Relaxed crystal structures

Ce2Cl5F2 (Cmmm), relaxed in r2SCAN+U:
{"group": "Cmmm", "cell": {"a": 8.552, "b": 13.981, "c": 4.508}, "sites": [["Ce", "4i", 0, 0.1988, 0], ["Cl", "2a", 0, 0, 0], ["Cl", "8p", 0.1896, 0.3593, 0], ["F", "4j", 0, 0.1988, 0.5]]}

CeICl (P63mc), relaxed in r2SCAN+U:
{"group": "P6_3mc", "cell": {"a": 4.153, "c": 14.53}, "sites": [["Ce", "2b", "1/3", "2/3", 0.25], ["Cl", "2b", "1/3", "2/3", 0.6366], ["I", "2b", "1/3", "2/3", 0.8994]]}

Ce2Cl4F (Ama2), relaxed in r2SCAN+U:
{"group": "Ama2", "cell": {"a": 13.232, "b": 14.204, "c": 8.234}, "sites": [["Ce", "4b", 0.25, 0.0809, 0.2483], ["Ce", "4b", 0.25, 0.8316, 0.4982], ["Ce", "4b", 0.25, 0.3336, 0.4979], ["Ce", "4b", 0.25, 0.0842, 0.75], ["F", "4b", 0.25, 0.2479, 0.2488], ["F", "4b", 0.25, -0.0015, 0.4989], ["Cl", "8c", 0.1191, 0.9121, 0.2414], ["Cl", "8c", 0.119, 0.6623, 0.4924], ["Cl", "8c", 0.1166, 0.1708, 0.5155], ["Cl", "8c", 0.1174, 0.921, 0.7652]]}

CeMnCl3F3 (Cc), relaxed in r2SCAN+U:
{"group": "Cc", "cell": {"a": 9.132, "b": 8.818, "c": 8.943, "beta": 86.27}, "sites": [["Mn", "4a", 0, 0.9884, 0], ["Ce", "4a", 0.5392, 0.0189, -0.0014], ["Cl", "4a", 0.2687, 0.9094, 0.0146], ["Cl", "4a", 0.1062, 0.239, 0.9024], ["Cl", "4a", 0.9832, 0.0984, 0.2461], ["F", "4a", 0.7722, 1.0375, -0.0007], ["F", "4a", -0.0288, 0.7473, 0.0492], ["F", "4a", 0.5416, 0.9587, 0.2449]]}

KCeCl3 (Pnma), relaxed in r2SCAN+U:
{"group": "Pnma", "cell": {"a": 8.36, "b": 9.735, "c": 7.418}, "sites": [["K", "4c", 0.0882, 0.25, 0.9582], ["Ce", "4b", 0, 0, 0.5], ["Cl", "4c", 0.4117, 0.25, 0.183], ["Cl", "8d", 0.3095, 0.0554, 0.681]]}

KSrCl3 (Pnma), no spin, relaxed in r2SCAN+U:
{"group": "Pnma", "cell": {"a": 7.923, "b": 10.775, "c": 7.437}, "sites": [["K", "4c", 0.0766, 0.25, 0.9716], ["Sr", "4b", 0, 0, 0.5], ["Cl", "4c", 0.4477, 0.25, 0.1291], ["Cl", "8d", 0.3038, 0.0672, 0.6899]]}

CeClF (P42/mmc), relaxed in r2SCAN+U:
{"group": "P4_2/mmc", "cell": {"a": 4.606, "c": 7.763}, "sites": [["Ce", "2c", 0, 0.5, 0], ["Cl", "2e", 0, 0, 0.25], ["F", "2b", 0.5, 0.5, 0]]}

CeCuCl6 (P2/c), relaxed in r2SCAN+U:
{"group": "P2/c", "cell": {"a": 6.868, "b": 6.502, "c": 9.19, "beta": 97.62}, "sites": [["Ce", "2a", 0, 0, 0], ["Cu", "2b", 0.5, 0.5, 0], ["Cl", "2e", 0, 0.2072, 0.25], ["Cl", "2f", 0.5, 0.3832, 0.25], ["Cl", "4g", 0.1955, 0.3358, 0.928], ["Cl", "4g", 0.3326, 0.1652, 0.581]]}

CeMnCl6 (P2/c), relaxed in r2SCAN+U:
{"group": "P2/c", "cell": {"a": 7.067, "b": 6.511, "c": 9.451, "beta": 96.89}, "sites": [["Ce", "2a", 0, 0, 0], ["Mn", "2b", 0.5, 0.5, 0], ["Cl", "2e", 0, 0.1961, 0.25], ["Cl", "2f", 0.5, 0.3733, 0.25], ["Cl", "4g", 0.1765, 0.3236, 0.9175], ["Cl", "4g", 0.3307, 0.1725, 0.5724]]}

CeMnCl6 (P2/c), relaxed in HSE06:
{"group": "P2/c", "cell": {"a": 7.095, "b": 6.626, "c": 9.505, "beta": 95.8}, "sites": [["Ce", "2a", 0, 0, 0], ["Mn", "2b", 0.5, 0.5, 0], ["Cl", "2e", 0, 0.1841, 0.25], ["Cl", "2f", 0.5, 0.3861, 0.25], ["Cl", "4g", 0.1789, 0.3144, 0.923], ["Cl", "4g", 0.3207, 0.1756, 0.5671]]}
